Relaxed surfaces of V3B4 (Immm)

Miller indices refer to the conventional cell with roughly a = 3.0 Å, b = 3.0 Å, c = 13.2 Å. A slab's termination, or an adsorbate's site, needn't be the most stable one. Unless it was free, the lattice is the bulk crystal's, which may come from another functional.

A (112) slab (24 B and 18 V atoms), relaxed in r2SCAN:
42
Lattice="4.238 0 0 -0.0398 6.9094 0 0 0 25.557" pbc="T T F"
B 1.087 1.459 7.327
B 0.026 5.438 7.513
V 3.161 2.028 7.578
B 0.01 0.182 7.761
V 2.091 6.317 7.846
V 1.04 3.583 8.027
B 3.153 4.26 8.005
B 3.249 0.722 9.288
B 2.153 4.796 9.447
V 1.11 1.38 9.519
V 0.026 5.618 9.776
V 3.228 2.945 9.982
B 2.154 6.433 10.017
B 1.115 3.594 10.205
B 1.163 0.085 11.327
V 3.275 0.724 11.527
B 0.079 4.143 11.506
V 2.195 4.964 11.774
V 1.158 2.296 12.012
B 0.077 5.782 12.037
B 3.276 2.927 12.216
B 3.28 6.345 13.341
V 1.2 0.066 13.545
B 2.241 3.489 13.52
V 0.123 4.307 13.783
V 3.32 1.638 14.03
B 2.239 5.128 14.051
B 1.194 2.277 14.23
B 1.203 5.677 15.352
B 0.164 2.838 15.54
V 3.328 6.326 15.575
V 2.292 3.653 15.781
V 1.248 0.982 16.038
B 0.165 4.476 16.11
B 3.347 1.639 16.269
V 1.278 5.689 17.53
B 3.403 5.011 17.552
V 0.227 2.955 17.711
B 2.348 2.18 17.796
V 3.435 0.334 17.979
B 2.292 3.833 18.044
B 1.271 0.903 18.23

A (015) slab (24 B and 18 V atoms), relaxed in r2SCAN:
42
Lattice="2.9684 0 0 1.4842 10.0216 0 0 0 25.2125" pbc="T T F"
B 1.484 2.924 7.323
B 2.968 6.858 7.358
V 1.484 0.682 7.655
V 2.968 4.54 7.747
B 1.484 6.202 7.73
B 2.968 2.28 7.766
V 1.484 8.41 7.805
B 1.484 5.156 9.259
B 2.969 9.143 9.26
V 1.484 2.97 9.521
V 2.969 0.73 9.701
V 2.968 6.83 9.658
B 2.968 4.533 9.978
B 1.484 8.542 9.968
B 1.484 1.418 11.247
B 1.484 7.422 11.276
V 1.484 5.228 11.487
V 2.968 9.129 11.626
V 2.968 3.005 11.734
B 2.968 0.812 11.947
B 2.969 6.81 11.974
B 1.484 3.709 13.238
B 1.484 9.707 13.266
V 1.484 7.514 13.479
V 1.484 1.39 13.586
V 2.968 5.291 13.725
B 2.968 3.097 13.936
B 2.968 9.101 13.965
B 2.968 1.977 15.245
B 1.484 5.987 15.234
V 1.484 9.79 15.511
V 1.484 3.689 15.554
V 2.969 7.549 15.692
B 1.484 1.376 15.952
B 2.968 5.364 15.954
V 2.968 2.109 17.407
B 1.485 8.239 17.446
B 2.968 4.317 17.483
V 1.484 5.979 17.465
V 2.969 9.837 17.558
B 1.484 3.661 17.854
B 2.969 7.595 17.889

A (114) slab (24 B and 18 V atoms), relaxed in r2SCAN:
42
Lattice="4.238 0 0 2.0394 7.8234 0 0 0 24.3989" pbc="T T F"
B 4.269 4.791 7.315
V 1.034 2.937 7.399
B 3.175 3.562 7.642
V 2.085 5.565 7.892
B 5.324 7.63 7.899
B 4.22 6.32 8.003
V 1.111 0.348 8.282
V 3.248 1.757 9.001
B 2.159 3.687 9.066
B 1.122 2.318 9.43
V 4.269 4.402 9.564
B 3.215 6.471 9.609
B 2.158 5.124 10.017
V 5.318 7.02 10.021
V 1.149 0.601 10.837
B 4.313 2.517 10.828
B 3.272 1.164 11.2
V 2.195 3.234 11.31
B 5.363 5.316 11.421
B 4.315 3.953 11.787
V 3.238 5.869 11.781
B 2.241 1.367 12.612
V 5.357 7.274 12.618
B 1.193 0.004 12.978
V 4.361 2.086 13.089
B 3.284 4.155 13.199
B 2.243 2.802 13.571
V 5.407 4.718 13.562
B 0.16 0.196 14.382
V 3.277 6.123 14.378
V 2.287 0.918 14.835
B 5.38 6.672 14.79
B 1.196 3.001 14.969
B 4.397 1.632 15.333
V 3.308 3.562 15.398
V 5.445 4.971 16.117
B 4.376 6.823 16.396
B 3.271 5.512 16.5
V 2.272 7.578 16.507
B 3.381 1.757 16.757
V 1.284 2.383 17
B 2.287 0.529 17.084

A (001) slab (8 B and 6 V atoms), relaxed in r2SCAN:
14
Lattice="2.9684 0 0 0 3.0247 0 0 0 26.0701" pbc="T T F"
V 1.484 0 7.36
B 0 1.512 7.932
B 1.484 1.512 8.861
V 0 0 9.76
B 1.484 1.512 10.609
B 0 1.512 11.542
V 1.484 0 12.212
V 0 1.512 13.858
B 1.484 0 14.528
B 0 0 15.461
V 1.484 1.512 16.31
B 0 0 17.209
B 1.484 0 18.138
V 0 1.512 18.71

A (0 1 13) slab (44 B and 33 V atoms), relaxed in r2SCAN:
77
Lattice="2.9684 0 0 1.4842 20.7315 0 0 0 26.9149" pbc="T T F"
V 2.968 17.23 7.386
B 1.484 15.689 7.536
B 2.968 15.244 8.163
V 2.968 20.148 8.321
B 1.484 18.536 8.387
V 1.484 13.699 8.785
B 2.968 12.057 9.002
B 2.968 0.692 9.32
V 1.484 2.308 9.259
B 2.968 18.249 9.278
B 1.484 11.628 9.664
V 1.484 16.544 9.654
B 2.968 14.847 9.952
B 1.484 0.402 10.206
V 1.484 5.202 10.235
V 2.968 10.102 10.157
B 2.968 3.583 10.278
V 1.484 19.413 10.591
B 1.484 14.55 10.85
B 2.968 17.706 10.927
V 2.968 12.93 11.018
V 1.484 8.119 11.134
B 1.484 3.282 11.157
B 2.968 6.435 11.257
V 2.968 1.561 11.538
B 1.484 17.418 11.813
B 2.968 20.588 11.866
V 2.968 15.771 11.968
B 1.484 6.137 12.135
V 1.484 10.949 12.056
B 2.968 9.301 12.244
V 2.968 4.432 12.502
B 1.484 20.292 12.748
B 1.484 2.732 12.825
V 2.968 18.65 12.912
B 1.484 9.002 13.118
V 1.484 13.815 13.055
B 2.968 12.169 13.214
V 2.968 7.301 13.457
B 2.968 2.434 13.7
B 1.484 5.601 13.797
V 1.484 0.788 13.86
V 1.484 16.684 14.003
B 1.484 11.871 14.09
B 2.968 15.043 14.167
V 2.968 10.171 14.413
B 2.968 5.302 14.671
B 1.484 8.466 14.78
V 1.484 3.654 14.859
V 1.484 19.563 14.947
B 1.484 14.747 15.049
B 2.968 17.917 15.102
V 2.968 13.042 15.376
B 2.968 8.168 15.657
V 1.484 6.484 15.781
B 1.484 11.321 15.758
V 2.968 1.673 15.897
B 1.484 17.628 15.988
B 1.484 0.053 16.065
V 2.968 15.922 16.323
B 2.968 11.02 16.637
V 1.484 9.401 16.679
B 1.484 14.201 16.709
V 2.968 4.501 16.758
B 1.484 20.488 16.963
B 1.484 2.975 17.25
V 2.968 18.791 17.261
B 2.968 13.911 17.595
B 1.484 17.086 17.637
V 1.484 12.295 17.655
B 2.968 2.546 17.913
V 1.484 0.904 18.13
B 2.968 16.799 18.528
V 1.484 15.186 18.594
B 1.484 20.09 18.752
B 2.968 19.645 19.379
V 1.484 18.104 19.529

A (1 0 11) slab (40 B and 30 V atoms), relaxed in r2SCAN:
70
Lattice="3.0247 0 0 -1.5124 17.6011 0 0 0 25.791" pbc="T T F"
V 0 5.488 7.361
B 1.512 7.087 7.42
B 1.512 8.749 7.676
V 0 10.428 8.064
B 1.512 12.073 8.175
V 0 2.688 8.433
B 1.512 4.267 8.407
B 1.512 13.823 8.551
V 0 15.35 8.581
B 1.512 5.992 8.772
V 0 7.692 9.04
B 1.512 9.361 9.282
B 1.512 1.48 9.492
V 1.512 17.395 9.481
B 1.512 11.075 9.622
V 0 12.701 9.593
B 1.512 3.215 9.824
V 0 4.92 10.128
B 1.512 6.623 10.382
V 1.512 14.717 10.623
B 1.512 8.351 10.712
B 0 16.322 10.656
V 0 9.972 10.795
B 1.512 0.454 10.923
V 0 2.164 11.204
B 1.512 3.855 11.448
B 1.512 5.584 11.778
V 1.512 11.956 11.756
B 0 13.575 11.797
V 0 7.216 11.866
B 0 15.307 12.1
V 1.512 17.006 12.317
B 1.512 1.095 12.548
B 1.512 2.82 12.859
V 0 4.453 12.929
V 1.512 9.21 12.862
B 0 10.844 12.932
B 0 12.568 13.243
V 1.512 14.258 13.474
B 0 15.957 13.691
V 1.512 6.447 13.925
B 1.512 0.088 13.994
V 0 1.707 14.036
B 0 8.08 14.013
B 0 9.808 14.343
V 1.512 11.5 14.587
B 0 13.21 14.868
V 1.512 3.691 14.996
B 0 5.313 15.079
B 0 14.942 15.135
V 1.512 16.548 15.168
B 0 7.04 15.409
V 1.512 8.743 15.663
B 0 10.448 15.967
V 1.512 0.962 16.198
B 0 2.589 16.169
B 0 12.183 16.299
V 1.512 13.869 16.31
B 0 4.302 16.509
V 1.512 5.971 16.751
B 0 7.671 17.019
V 0 15.914 17.21
B 1.512 17.441 17.24
B 0 9.396 17.384
V 1.512 10.975 17.358
B 0 1.59 17.616
V 1.512 3.235 17.727
B 0 4.914 18.115
B 0 6.576 18.371
V 1.512 8.176 18.43

A (017) slab (28 B and 21 V atoms), relaxed in r2SCAN:
49
Lattice="2.9684 0 0 1.4842 12.463 0 0 0 25.5944" pbc="T T F"
B 2.968 9.922 7.373
V 1.484 11.451 7.585
B 1.484 9.34 7.88
B 1.484 6.045 7.958
V 2.968 7.694 8.127
B 2.968 5.475 8.498
V 1.484 3.877 8.635
B 1.484 0.029 8.851
V 2.968 1.705 9.126
B 1.484 8.541 9.528
V 2.968 10.267 9.629
B 1.484 12.007 9.649
V 1.484 6.427 10.121
B 2.968 8.043 10.333
B 1.484 2.606 10.468
V 2.968 4.261 10.668
B 1.484 11.106 11.133
V 1.484 0.382 11.196
B 2.968 2.123 11.256
V 1.484 8.975 11.702
B 2.968 10.612 11.926
B 1.484 5.178 12.081
V 2.968 6.818 12.304
B 2.968 1.218 12.731
V 1.484 2.953 12.797
B 2.968 4.688 12.864
V 1.484 11.55 13.29
B 1.484 0.728 13.514
B 1.484 7.757 13.669
V 2.968 9.394 13.893
B 2.968 3.783 14.338
V 1.484 5.524 14.398
B 2.968 7.262 14.461
V 2.968 1.645 14.926
B 1.484 3.299 15.126
B 1.484 10.326 15.262
V 2.968 11.942 15.474
B 2.968 6.362 15.946
V 1.484 8.102 15.966
B 2.968 9.828 16.067
V 2.968 4.201 16.469
B 1.484 5.877 16.743
V 1.484 2.029 16.959
B 2.968 0.431 17.096
V 1.484 10.675 17.467
B 2.968 12.324 17.637
B 2.968 9.029 17.715
V 2.968 6.918 18.01
B 1.484 8.447 18.221

A (116) slab (28 B and 21 V atoms), relaxed in r2SCAN:
49
Lattice="4.238 0 0 -0.1194 9.1459 0 0 0 25.6057" pbc="T T F"
V 0.993 8.456 7.447
B 0.114 1.117 7.675
B 3.127 9 7.738
V 2.164 1.764 8.378
B 0.061 2.494 8.644
B 1.167 3.798 8.775
V 3.218 7.047 8.839
V 3.229 4.27 9.248
B 2.123 8.857 9.193
B 1.084 7.466 9.299
V 0.111 0.327 9.813
B 3.298 2.342 10.242
V 1.126 5.472 10.255
B 2.24 0.946 10.39
V 1.162 2.802 10.748
B 0.035 7.373 10.677
B 3.238 5.969 10.764
V 2.159 7.989 11.302
B 1.206 0.858 11.801
V 3.274 4.016 11.818
B 0.043 8.599 11.906
B 2.195 5.906 12.178
V 3.319 1.332 12.26
B 1.158 4.501 12.286
V 0.08 6.513 12.803
V 1.197 2.549 13.345
B 3.239 8.526 13.32
B 2.202 7.121 13.427
B 0.117 4.428 13.699
B 3.311 3.023 13.805
V 1.124 9.01 13.787
V 2.239 5.037 14.304
B 1.16 7.058 14.842
V 3.354 1.079 14.858
B 0.124 5.654 14.929
B 2.277 2.934 15.216
B 1.219 1.539 15.363
V 3.271 7.555 15.351
V 0.167 3.554 15.793
B 3.313 5.561 16.306
B 2.274 4.17 16.413
V 1.169 8.757 16.357
B 3.349 0.083 16.83
V 1.179 5.98 16.766
B 0.218 1.387 16.961
V 2.353 2.117 17.227
B 0.164 2.764 17.931
B 1.27 4.027 17.867
V 3.404 4.571 18.159

A (0 1 11) slab (40 B and 30 V atoms), relaxed in r2SCAN:
70
Lattice="2.9684 0 0 1.4842 17.8887 0 0 0 26.9321" pbc="T T F"
B 1.484 12.297 7.448
V 2.968 13.846 7.382
B 2.968 11.82 8.05
B 1.484 15.088 8.452
V 2.968 16.695 8.46
V 1.484 10.243 8.589
B 2.968 8.593 8.717
B 2.968 14.755 9.328
B 1.484 8.129 9.353
B 2.968 0.045 9.529
V 1.484 1.67 9.578
V 1.484 13.035 9.61
V 2.968 6.581 9.762
B 2.968 11.326 9.816
B 2.968 17.594 10.393
V 1.484 4.552 10.623
B 2.968 2.863 10.652
B 1.484 10.981 10.697
V 1.484 15.853 10.693
V 2.968 9.354 10.778
B 2.968 14.128 10.943
B 1.484 2.513 11.515
V 1.484 7.323 11.707
V 2.968 0.789 11.801
B 2.968 5.665 11.803
B 1.484 13.793 11.812
V 2.968 12.14 11.88
B 2.968 16.957 12.028
B 1.484 5.324 12.66
V 2.968 3.601 12.898
B 2.968 8.477 12.928
V 1.484 10.13 12.86
B 1.484 16.613 12.895
V 2.968 14.966 12.973
B 1.484 1.89 13.145
B 1.484 8.129 13.787
B 2.968 1.542 14.004
V 2.968 6.418 14.034
B 2.968 11.295 14.037
V 1.484 12.942 13.959
V 2.968 17.778 14.072
B 1.484 4.695 14.272
B 1.484 10.951 14.904
B 2.968 4.354 15.129
V 2.968 9.231 15.132
B 2.968 14.115 15.12
V 1.484 15.768 15.052
V 1.484 2.696 15.225
B 1.484 7.506 15.418
B 1.484 13.78 15.989
V 2.968 0.665 16.155
V 2.968 12.055 16.239
B 2.968 16.927 16.235
V 1.484 5.468 16.309
B 2.968 7.156 16.28
B 1.484 10.314 16.539
B 1.484 16.582 17.116
V 2.968 3.438 17.17
V 2.968 14.873 17.322
V 1.484 8.349 17.354
B 2.968 9.974 17.403
B 1.484 1.89 17.579
B 1.484 13.153 17.604
B 2.968 1.426 18.215
V 2.968 17.665 18.343
V 1.484 11.212 18.472
B 2.968 12.82 18.48
B 1.484 16.088 18.883
V 1.484 14.062 19.55
B 2.968 15.611 19.484

A (019) slab (32 B and 24 V atoms), relaxed in r2SCAN:
56
Lattice="2.9684 0 0 1.4842 15.1168 0 0 0 25.6925" pbc="T T F"
B 2.968 13.02 7.375
V 1.484 14.566 7.419
B 1.484 12.499 7.939
B 1.484 9.231 8.366
V 2.968 10.888 8.358
B 1.484 0.63 8.583
V 2.968 2.238 8.741
B 2.968 8.722 8.969
V 1.484 7.144 9.265
B 2.968 0.229 9.423
V 2.968 13.604 9.581
B 1.484 11.88 9.662
B 1.484 3.368 9.88
V 2.968 5.057 9.978
V 1.484 9.842 10.476
B 2.968 11.47 10.514
B 2.968 2.96 10.72
V 1.484 1.217 10.892
B 1.484 14.596 10.995
B 1.484 6.082 11.234
V 2.968 7.743 11.254
V 1.484 12.543 11.775
B 2.968 14.193 11.834
B 2.968 5.681 12.065
V 1.484 3.945 12.179
B 2.968 2.221 12.306
B 1.484 8.808 12.556
V 2.968 10.462 12.603
V 2.968 0.156 13.09
B 1.484 1.811 13.137
B 2.968 8.398 13.386
V 1.484 6.673 13.514
B 2.968 4.938 13.628
B 1.484 11.542 13.859
V 2.968 13.192 13.917
V 2.968 2.876 14.438
B 1.484 4.536 14.459
B 2.968 11.14 14.698
V 1.484 9.401 14.8
B 2.968 7.659 14.972
V 1.484 0.776 15.216
B 1.484 14.265 15.178
V 2.968 5.562 15.714
B 1.484 7.251 15.813
B 2.968 13.856 16.031
V 1.484 12.131 16.111
B 2.968 10.389 16.269
V 1.484 3.474 16.428
B 2.968 1.897 16.724
V 2.968 8.381 16.951
B 1.484 9.989 17.11
B 1.484 1.388 17.327
V 1.484 14.848 17.334
B 2.968 13.236 17.754
V 2.968 11.169 18.273
B 1.484 12.716 18.317

A (107) slab (28 B and 21 V atoms), relaxed in r2SCAN:
49
Lattice="3.0247 0 0 -1.5124 12.296 0 0 0 24.6804" pbc="T T F"
V 0 2.473 7.349
B 0 11.452 7.523
B 1.512 0.957 7.584
B 0 8.067 7.629
B 0 6.38 7.676
V 1.512 9.803 7.705
V 1.513 4.708 7.897
V 0 0.029 8.802
B 0 8.971 9.093
B 0 10.723 9.122
B 0 3.81 9.215
B 0 5.568 9.211
V 1.513 7.29 9.16
V 1.513 2.217 9.457
V 1.512 9.847 10.476
B 0 6.476 10.682
B 0 8.236 10.687
B 0 1.294 10.812
B 0 3.058 10.815
V 1.513 4.767 10.76
V 0 11.981 11.055
V 1.513 7.343 12.038
V 1.512 2.263 12.34
B 0 3.976 12.279
B 0 5.729 12.268
B 0 0.551 12.401
B 1.512 11.093 12.413
V 0 9.48 12.643
V 1.512 4.842 13.626
B 0 1.469 13.865
B 0 3.232 13.869
V 0 12.056 13.92
B 1.512 8.587 13.994
B 1.512 10.347 13.999
V 0 6.976 14.205
V 1.512 2.31 15.223
B 0 0.717 15.465
V 0 9.533 15.521
B 1.512 11.255 15.469
B 1.512 6.1 15.559
B 1.512 7.852 15.588
V 0 4.498 15.878
V 0 12.115 16.783
V 0 7.02 16.976
B 1.512 10.443 17.005
B 1.513 3.569 17.097
B 1.512 8.756 17.051
B 1.512 5.371 17.158
V 0 2.054 17.331

A (1 1 12) slab (44 B and 33 V atoms), relaxed in r2SCAN:
77
Lattice="4.238 0 0 1.8801 14.3122 0 0 0 27.7036" pbc="T T F"
V 0.975 5.806 7.451
B 3.121 6.235 7.916
B 4.227 7.456 8.243
V 3.224 4.077 8.346
B 1.092 4.259 8.884
V 2.038 7.849 9.11
B 2.115 5.636 9.234
V 1.114 2.113 9.306
B 4.177 8.453 9.597
B 3.241 2.374 9.816
V 4.221 6.032 10.024
B 5.286 9.646 10.132
B 4.277 3.738 10.173
V 3.289 0.24 10.29
V 3.107 9.946 10.729
B 1.163 0.504 10.772
B 2.117 6.436 10.76
V 2.162 4.142 10.958
B 2.201 1.865 11.129
B 3.177 7.805 11.062
V 3.083 12.644 11.223
B 4.281 4.541 11.72
V 5.279 8.082 11.684
B 5.197 12.968 11.773
V 4.323 2.273 11.938
B 0.13 0.002 12.108
B 1.086 5.906 12.071
V 5.247 10.772 12.063
B 2.202 2.657 12.69
V 3.202 6.215 12.651
B 3.121 11.072 12.714
V 2.244 0.397 12.908
B 3.243 4.025 13.029
V 3.151 8.888 13.092
B 4.155 12.444 13.067
V 1.125 4.332 13.622
B 0.133 0.776 13.678
B 5.272 9.202 13.692
V 2.039 12.829 13.852
B 1.165 2.144 14.012
B 2.066 10.57 14.025
V 1.073 7.014 14.082
V 3.286 2.458 14.612
B 4.162 13.215 14.637
B 3.193 7.321 14.674
V 4.192 10.95 14.795
B 3.316 0.274 14.989
B 4.234 8.689 15.014
V 3.235 5.132 15.052
V 1.19 0.575 15.641
B 1.112 5.44 15.633
B 2.069 11.344 15.595
V 2.114 9.074 15.765
B 3.12 12.691 15.931
V 1.158 3.265 16.02
B 2.156 6.806 15.983
V 5.234 13.014 16.48
B 3.26 3.542 16.641
B 4.235 9.482 16.575
V 4.275 7.204 16.745
B 4.32 4.911 16.943
B 5.274 10.842 16.932
V 3.33 1.4 16.974
V 3.147 11.107 17.413
B 2.159 7.608 17.531
B 1.151 1.701 17.571
V 2.216 5.315 17.679
B 3.196 8.973 17.888
B 2.26 2.894 18.106
V 5.323 9.233 18.397
B 4.322 5.711 18.47
V 4.399 3.498 18.593
B 1.106 7.088 18.819
V 3.213 7.269 19.358
B 2.21 3.891 19.46
B 3.315 5.111 19.788
V 1.223 5.54 20.253

A (109) slab (32 B and 24 V atoms), relaxed in r2SCAN:
56
Lattice="3.0247 0 0 -1.5124 14.8891 0 0 0 24.3412" pbc="T T F"
B 0 3.513 7.336
V 1.512 1.92 7.407
B 0 5.2 7.464
V 1.512 6.905 7.724
B 0 8.557 7.713
V 1.512 11.863 7.89
B 0 10.339 7.958
B 0 0.779 8.536
V 0 14.005 8.642
B 0 2.525 8.771
V 1.512 4.251 8.902
B 0 5.934 9.018
V 1.512 9.293 9.077
B 0 7.671 9.23
B 1.512 12.998 9.885
V 0 11.391 9.961
B 1.512 14.743 10.04
V 1.512 1.567 10.211
B 0 3.284 10.323
B 0 5.034 10.519
V 1.512 6.659 10.479
B 1.512 10.337 11.213
V 0 8.714 11.287
B 1.512 12.088 11.398
V 0 13.798 11.497
B 0 0.61 11.618
V 1.512 3.993 11.749
B 0 2.356 11.804
B 1.512 7.69 12.538
V 0 6.054 12.592
B 1.512 9.437 12.723
V 0 11.137 12.844
B 1.512 12.848 12.943
V 1.512 1.332 13.054
B 1.512 14.599 13.128
B 1.512 5.012 13.823
V 0 3.387 13.863
B 1.512 6.762 14.018
V 0 8.479 14.13
B 1.512 10.192 14.302
V 0 13.544 14.381
B 1.512 11.937 14.457
B 1.512 2.375 15.111
V 0 0.753 15.265
B 1.512 4.112 15.323
V 0 5.796 15.439
B 1.512 7.521 15.571
V 0 10.93 15.699
B 1.512 9.268 15.806
B 0 14.597 16.383
V 1.512 13.072 16.451
B 1.512 1.489 16.628
V 0 3.142 16.618
B 1.512 4.847 16.877
V 0 8.127 16.934
B 1.512 6.533 17.005

A (1 1 10) slab (40 B and 30 V atoms), relaxed in r2SCAN:
70
Lattice="4.238 0 0 -0.199 12.4685 0 0 0 27.6912" pbc="T T F"
V 0.974 6.519 7.451
B 3.12 6.986 7.878
B -0.011 8.225 8.116
V 3.232 4.873 8.464
B 1.095 5.082 8.996
V 2.039 8.681 8.951
B 2.116 6.485 9.242
B -0.06 9.318 9.393
V 1.109 2.964 9.597
B 1.048 10.549 9.834
B 3.236 3.275 10.043
V -0.016 6.938 10
B 0.039 4.659 10.317
V 3.109 10.892 10.406
V 3.29 1.152 10.692
B 2.118 7.397 10.704
B 3.178 8.784 10.902
V 2.163 5.128 11.069
B 1.16 1.506 11.209
B 2.205 2.878 11.42
V 1.042 9.108 11.5
V 1.009 11.813 11.674
B 0.043 5.579 11.801
B 1.086 6.968 12.05
V 0.085 3.331 12.193
B 3.121 12.169 12.294
B 0.122 1.089 12.547
V 3.201 7.321 12.607
V 3.152 10.018 12.844
B 2.203 3.777 12.916
B 3.242 5.168 13.149
V 2.242 1.542 13.305
B 1.036 10.378 13.419
B 2.07 11.769 13.643
V 1.124 5.517 13.717
B 0.128 1.976 14.048
V 1.074 8.227 13.974
B 1.163 3.367 14.272
V -0.044 12.203 14.386
B 3.194 8.576 14.542
V 3.284 3.727 14.847
B -0.004 9.967 14.776
B 2.275 0.186 15.144
V 3.235 6.424 15.084
B 3.315 1.575 15.398
V 2.113 10.414 15.498
B 1.112 6.777 15.641
B 2.156 8.165 15.89
V 1.189 1.931 16.017
V 1.157 4.636 16.191
B -0.006 10.866 16.271
B 1.039 12.238 16.482
V 0.035 8.616 16.622
B 3.259 4.961 16.789
V 3.346 0.124 16.999
B 0.081 6.347 16.987
V 3.328 2.852 17.285
B 2.16 9.086 17.375
B 3.201 10.47 17.648
V 2.214 6.806 17.691
B 1.151 3.196 17.857
V 1.09 10.78 18.094
B 2.259 4.427 18.298
B 0.082 7.259 18.45
V 0.16 5.064 18.741
B 1.103 8.662 18.695
V 3.205 8.871 19.227
B 2.209 5.519 19.575
B 3.316 6.758 19.813
V 1.225 7.226 20.24

A (118) slab (32 B and 24 V atoms), relaxed in r2SCAN:
56
Lattice="4.238 0 0 1.9598 10.727 0 0 0 26.251" pbc="T T F"
V 5.219 7.41 7.445
B 3.122 7.896 7.831
B 4.224 9.159 7.936
V 3.218 5.854 8.651
V 2.04 9.697 8.721
B 5.325 6.126 9.113
B 4.177 10.377 9.092
B 2.115 7.545 9.235
B 3.325 0.92 9.407
V 1.148 1.319 9.937
V 1.12 4.054 9.93
V 4.222 8.08 9.938
B 3.236 4.469 10.405
B 4.284 5.855 10.496
B 2.118 8.601 10.597
B 3.176 10 10.649
V 3.288 2.373 11.099
V 2.165 6.381 11.2
V 5.28 10.383 11.213
B 1.162 2.79 11.68
B 2.201 4.198 11.784
B 4.284 6.905 11.885
B 5.325 8.313 11.982
V 1.192 0.71 12.444
V 4.32 4.722 12.502
V 3.202 8.717 12.502
B 3.313 1.124 12.977
B 4.35 2.53 13.061
B 2.206 5.23 13.19
B 3.243 6.636 13.274
V 2.236 3.038 13.749
V 5.314 9.77 13.749
V 5.364 7.05 13.807
B 3.191 10.174 14.269
B 2.272 0.854 14.366
B 4.355 3.561 14.466
B 1.156 4.969 14.571
V 3.236 8.104 15.038
V 4.391 1.378 15.051
V 3.268 5.386 15.152
B 5.339 8.486 15.602
B 2.16 9.885 15.654
B 2.272 1.904 15.755
B 3.32 3.29 15.846
V 1.198 3.705 16.321
V 5.408 6.44 16.314
V 4.293 10.406 16.313
B 3.231 6.839 16.844
B 0.203 0.214 17.016
B 1.231 1.633 17.138
B 4.339 8.11 17.159
V 2.237 8.79 17.53
V 3.338 1.905 17.6
B 4.291 9.327 18.315
B 5.394 10.59 18.42
V 1.337 0.35 18.806

A (123) slab (64 B and 48 V atoms), relaxed in r2SCAN:
112
Lattice="6.9095 0 0 -1.2264 13.2694 0 0 0 24.8646" pbc="T T F"
V -1.151 13.178 7.462
V 2.173 5.5 7.551
V 1.493 12.186 7.556
B 4.877 11.139 7.737
B 5.483 4.439 7.779
B 1.485 3.451 7.863
B 0.89 10.101 7.869
B -0.376 11.249 7.946
B 3.755 12.338 7.998
B 0.231 4.632 8.079
B 4.359 5.664 8.085
V 3.61 3.713 8.509
V 2.994 10.357 8.531
B 5.394 0.558 8.742
V 1.997 1.52 8.71
V 6.305 2.632 8.67
V 1.41 8.202 8.735
V 5.708 9.289 8.675
B 4.821 7.155 8.828
B 0.741 6.086 9.008
B 0.151 12.693 9.124
B 4.243 1.734 9.244
B 3.644 8.371 9.202
B -0.452 7.309 9.344
B 0.157 0.664 9.456
V 2.978 6.268 9.726
V 2.371 12.905 9.74
V 5.661 5.203 9.887
V 5.039 11.837 9.89
V 1.389 4.132 9.969
V 0.781 10.749 9.977
B 4.803 3.091 10.237
B 4.195 9.724 10.235
B 0.731 2.038 10.399
B 0.103 8.654 10.398
B 3.605 4.318 10.614
B 2.999 10.951 10.624
B 6.442 3.262 10.757
B 5.83 9.894 10.769
V 2.949 2.223 11.04
V 2.324 8.866 11.039
V 5.615 1.166 11.131
V 5.001 7.797 11.127
V 1.359 0.079 11.234
V 0.751 6.712 11.226
B 4.173 5.708 11.527
B 3.562 12.339 11.532
B 0.105 4.638 11.689
B -0.511 11.265 11.705
B 3.576 0.277 11.892
B 2.958 6.919 11.889
B 5.809 5.863 12.042
B 5.19 12.488 12.054
V 2.306 4.842 12.335
V 1.695 11.47 12.342
V 4.974 3.765 12.424
V 4.357 10.379 12.441
V 0.726 2.673 12.523
V 0.116 9.301 12.529
B 4.141 1.656 12.811
B 3.522 8.281 12.823
B 0.073 0.597 12.972
B -0.536 7.225 12.976
B 2.933 2.878 13.16
B 2.316 9.506 13.175
B 5.77 1.805 13.333
B 5.158 8.436 13.337
V 2.289 0.795 13.631
V 1.671 7.432 13.638
V 4.33 6.347 13.738
V 3.716 12.977 13.733
V 0.097 5.278 13.826
V -0.527 11.92 13.825
B 3.501 4.249 14.095
B 2.889 10.881 14.107
B 6.332 3.193 14.24
B 5.726 9.825 14.251
B 2.319 5.49 14.466
B 1.69 12.105 14.466
B 5.136 4.42 14.63
B 4.529 11.053 14.628
V 1.641 3.394 14.888
V 1.033 10.012 14.895
V 4.292 2.307 14.975
V 3.67 8.94 14.978
V 0.051 1.239 15.124
V -0.556 7.875 15.138
B 3.491 0.21 15.409
B 2.874 6.834 15.521
B 5.088 12.41 15.621
B 2.271 1.451 15.741
B 5.687 5.772 15.662
B 1.68 8.057 15.857
B 4.51 6.988 16.037
B 5.163 0.316 16.122
V 1.012 5.942 16.13
V 3.623 4.854 16.189
V 3.026 11.511 16.195
V 0.425 12.623 16.155
V 6.337 3.786 16.334
V 5.721 10.43 16.356
B 4.972 8.479 16.78
B 2.19 9.512 16.786
B 5.576 1.806 16.866
B 2.798 2.895 16.919
B 1.531 4.042 16.996
B 0.937 10.693 17.002
B 4.454 3.004 17.128
B 3.848 9.704 17.086
V 0.928 1.958 17.309
V 0.249 8.644 17.313
V 3.573 0.965 17.402
